Relaxed point defects in Ba4PtO6 (R-3c)

Each is one defect in a periodic cell, named by the atoms that it adds and removes. Nearby atoms may have rearranged, and its site needn't be the most stable one. Unless it was free, the lattice is the bulk crystal's, which may come from another functional.

Pt in place of one O atom (Ba24O35Pt7, charge -1, atomic moments summing to 0.8 μB), loosely relaxed in r2SCAN:
66
Lattice="5.122 8.8715 0 10.2439 0 0 0 0 -12.7062" pbc="T T T"
Ba 11.525 3.098 -11.796
O 9.231 4.572 -11.835
O 11.97 5.773 -11.81
O 9.598 7.497 -11.715
Ba 12.136 8.574 -11.693
Ba 4.97 2.783 -11.622
Ba 6.972 6.097 -11.645
O 9.194 1.39 -11.531
O 4.437 7.311 -11.482
Pt 2.224 0.331 -11.356
Pt 10.275 5.902 -10.591
O 5.845 4.483 -9.704
O 6.183 1.582 -9.598
Ba 8.383 3.233 -9.558
Ba 10.184 0.037 -9.502
O 3.477 2.821 -9.521
Ba 3.281 5.6 -9.545
O 10.975 4.283 -9.419
O 8.568 6.025 -9.383
O 11.354 7.229 -9.368
Ba 9.115 8.764 -9.175
Pt 5.186 2.997 -8.414
O 9.573 1.587 -7.506
O 14.366 7.495 -7.527
O 6.833 8.696 -7.511
Ba 7.057 0.31 -7.375
Ba 1.901 2.646 -7.434
Ba 10.28 5.813 -7.427
Ba 6.508 5.936 -7.421
O 4.157 4.411 -7.258
O 6.936 3.189 -7.243
O 4.488 1.477 -7.131
Pt 0.01 0.005 -6.319
O 8.512 5.732 -5.473
O 10.931 7.454 -5.514
O 11.249 4.51 -5.433
Ba 8.896 2.968 -5.275
Ba 5.196 3.093 -5.28
Ba 13.492 6.214 -5.291
Ba 8.364 8.61 -5.301
O 8.524 0.194 -5.155
O 1.008 1.376 -5.102
O 5.816 7.297 -5.135
Pt 10.224 5.918 -4.273
O 4.086 1.678 -3.424
Ba 6.454 0.03 -3.264
O 6.841 2.82 -3.295
O 4.435 4.62 -3.306
Ba 12.083 3.287 -3.203
Ba 6.994 5.641 -3.156
O 11.913 6.093 -3.088
O 9.215 7.32 -3.103
Ba 15.28 8.828 -3.133
O 9.526 4.395 -3.018
Pt 5.096 3.008 -2.135
Ba 3.234 0.324 -1.365
O 13.335 8.559 -1.417
O 10.878 1.589 -1.272
O 6.143 7.459 -1.21
Ba 8.309 2.619 -1.071
Ba 3.746 5.964 -1.054
Ba 10.239 6.029 -1.075
O 5.735 1.397 -0.992
O 3.374 3.193 -0.987
O 6.093 4.302 -0.857
Pt 10.235 0.001 -0.016

Pt in place of one Ba atom (Ba23O36Pt7, charge +2), relaxed in r2SCAN:
66
Lattice="5.122 8.8715 0 10.2439 0 0 0 0 -12.7062" pbc="T T T"
Pt 5.124 8.87 -12.53
O 9.257 4.474 -11.785
O 11.985 5.782 -11.785
O 9.493 7.485 -11.786
Ba 5.124 2.957 -11.657
Ba 11.619 2.987 -11.554
Ba 7.028 6.187 -11.558
Ba 12.085 8.574 -11.559
O 1.451 0.254 -11.096
O 9.301 1.118 -11.091
O 4.623 7.488 -11.092
Pt 10.245 5.913 -10.582
O 6.098 1.57 -9.68
O 3.434 2.805 -9.679
O 5.84 4.494 -9.678
Ba 3.704 0.003 -9.534
Ba 8.399 3.198 -9.531
Ba 3.27 5.665 -9.527
Pt 5.126 8.869 -9.53
O 10.958 4.376 -9.379
O 8.557 6.061 -9.379
O 11.221 7.302 -9.381
Pt 5.124 2.955 -8.477
O 9.748 1.378 -7.969
O 14.423 7.745 -7.967
O 6.57 8.612 -7.969
Ba 6.972 0.306 -7.506
Ba 1.9 2.692 -7.502
Ba 6.495 5.879 -7.5
Ba 10.25 5.915 -7.403
O 4.368 1.382 -7.275
O 6.864 3.093 -7.274
O 4.138 4.393 -7.275
Pt 0.002 -0.001 -6.531
O 11.259 4.522 -5.425
O 8.533 5.733 -5.425
O 10.949 7.488 -5.423
O 8.607 0.201 -5.278
O 0.999 1.318 -5.278
Ba 5.123 2.957 -5.305
Ba 8.902 2.972 -5.303
Ba 13.473 6.214 -5.303
O 5.765 7.35 -5.276
Ba 8.364 8.548 -5.303
Pt 10.246 5.914 -4.235
O 4.099 1.549 -3.307
O 6.853 2.779 -3.306
O 4.417 4.545 -3.308
Ba 0.002 0.003 -3.177
Ba 1.893 3.272 -3.177
Ba 7.006 5.611 -3.177
Ba 11.588 8.87 -3.176
O 9.535 4.327 -3.048
O 11.976 6.098 -3.047
O 9.225 7.32 -3.047
Pt 5.122 2.957 -2.12
Ba 3.25 0.311 -1.051
O 10.89 1.521 -1.075
O 6.118 7.554 -1.079
O 13.727 8.666 -1.077
Ba 8.341 2.649 -1.049
Ba 3.781 5.904 -1.05
Ba 10.243 5.913 -1.048
O 5.821 1.384 -0.928
O 3.409 3.134 -0.93
O 6.136 4.351 -0.932

Pt in place of one Ba atom (Ba23O36Pt7, charge +1, atomic moments summing to 0.9 μB), relaxed in r2SCAN:
66
Lattice="5.122 8.8715 0 10.2439 0 0 0 0 -12.7062" pbc="T T T"
Pt 5.115 8.813 -12.592
O 9.231 4.481 -11.769
O 11.928 5.759 -11.784
O 9.5 7.491 -11.789
Ba 5.142 2.979 -11.659
Ba 11.643 2.999 -11.556
Ba 12.155 8.563 -11.567
Ba 6.964 6.205 -11.543
O 4.401 7.242 -11.532
O 1.479 0.072 -11.167
O 9.424 1.179 -11.135
Pt 10.226 5.919 -10.581
O 6.138 1.571 -9.701
O 3.455 2.798 -9.686
O 5.847 4.497 -9.659
Ba 3.725 0.001 -9.544
Pt 0.299 0.514 -9.536
Ba 8.389 3.219 -9.52
Ba 3.325 5.759 -9.528
O 10.947 4.393 -9.374
O 8.541 6.091 -9.358
O 11.222 7.31 -9.402
Pt 5.138 2.94 -8.481
O 9.57 1.305 -7.904
O 6.554 8.741 -7.937
Ba 7.014 0.257 -7.513
Ba 1.895 2.718 -7.506
Ba 6.454 5.926 -7.488
O 14.308 7.422 -7.521
Ba 10.264 5.942 -7.4
O 4.387 1.359 -7.292
O 6.864 3.1 -7.269
O 4.145 4.328 -7.278
Pt 15.318 8.83 -6.477
O 11.237 4.532 -5.418
O 8.524 5.738 -5.435
O 10.926 7.493 -5.396
O 0.99 1.383 -5.334
Ba 5.136 2.911 -5.311
Ba 8.898 2.977 -5.316
Ba 13.49 6.188 -5.281
Ba 8.362 8.563 -5.298
O 8.592 0.174 -5.193
O 5.812 7.377 -5.2
Pt 10.224 5.915 -4.225
O 4.091 1.537 -3.303
O 6.86 2.757 -3.312
O 4.432 4.502 -3.335
Ba 0.058 0.095 -3.18
Ba 1.906 3.295 -3.171
Ba 6.98 5.625 -3.182
Ba 11.613 8.854 -3.164
O 9.526 4.313 -3.046
O 11.93 6.086 -3.014
O 9.202 7.318 -3.038
Pt 5.135 2.94 -2.124
O 6.101 7.526 -1.167
O 13.727 8.723 -1.16
Ba 8.358 2.652 -1.053
Ba 3.751 5.911 -1.071
Ba 3.252 0.313 -1.036
O 10.958 1.549 -1.038
O 6.155 4.334 -0.952
Ba 10.195 5.908 -1.04
O 5.83 1.379 -0.915
O 3.43 3.126 -0.931

One interstitial K atom (Ba24KO36Pt6, charge +1), loosely relaxed in r2SCAN:
67
Lattice="5.122 8.8715 0 10.2439 0 0 0 0 -12.7062" pbc="T T T"
Pt 5.107 8.811 -12.661
O 9.259 4.564 -11.874
O 11.887 5.715 -11.851
Ba 5.055 2.957 -11.674
O 9.525 7.562 -11.658
Ba 6.972 6.186 -11.619
Ba 12.111 8.579 -11.628
O 4.388 7.217 -11.51
O 1.681 0.089 -11.429
O 9.207 1.32 -11.444
Ba 11.524 2.713 -11.179
Pt 10.231 5.918 -10.596
O 6.109 1.581 -9.699
O 5.782 4.521 -9.693
O 3.394 2.747 -9.646
Ba 13.447 5.59 -9.553
Ba 8.314 3.26 -9.543
Ba 15.281 8.742 -9.483
Ba 8.872 8.841 -9.468
O 10.905 4.353 -9.359
O 8.516 6.071 -9.388
O 11.278 7.286 -9.388
Pt 5.113 2.955 -8.48
O 9.56 1.567 -7.57
O 6.804 8.682 -7.572
O 14.326 7.464 -7.485
Ba 7.009 0.302 -7.424
Ba 1.871 2.664 -7.419
Ba 6.472 5.905 -7.401
Ba 10.232 5.934 -7.419
O 4.439 1.401 -7.252
O 6.856 3.149 -7.342
O 4.104 4.328 -7.252
Pt 10.243 0.005 -6.344
O 11.255 4.554 -5.478
O 8.533 5.704 -5.451
O 10.966 7.488 -5.451
Ba 8.387 8.561 -5.36
Ba 5.278 2.963 -5.34
Ba 8.91 2.976 -5.275
Ba 13.502 6.255 -5.289
O 1.039 1.392 -5.181
O 8.552 0.208 -5.131
O 5.81 7.325 -5.126
Pt 10.241 5.925 -4.243
Ba 2.126 3.211 -3.644
O 4.193 1.543 -3.394
O 4.491 4.512 -3.379
O 6.911 2.763 -3.309
Ba 6.514 0.012 -3.214
Ba 10.273 0.054 -3.151
Ba 6.996 5.625 -3.201
O 9.173 7.357 -3.177
O 9.585 4.393 -2.987
O 11.901 6.091 -2.969
Pt 5.17 2.936 -2.162
O 6.149 7.479 -1.188
O 13.672 8.671 -1.189
Ba 3.16 0.428 -1.061
O 10.947 1.522 -1.056
O 3.438 3.106 -1.06
K 11.369 3.932 -1.064
Ba 3.779 5.941 -1.103
Ba 9.985 6.372 -1.065
Ba 8.316 2.644 -1.014
O 5.801 1.365 -0.928
O 6.133 4.319 -0.928
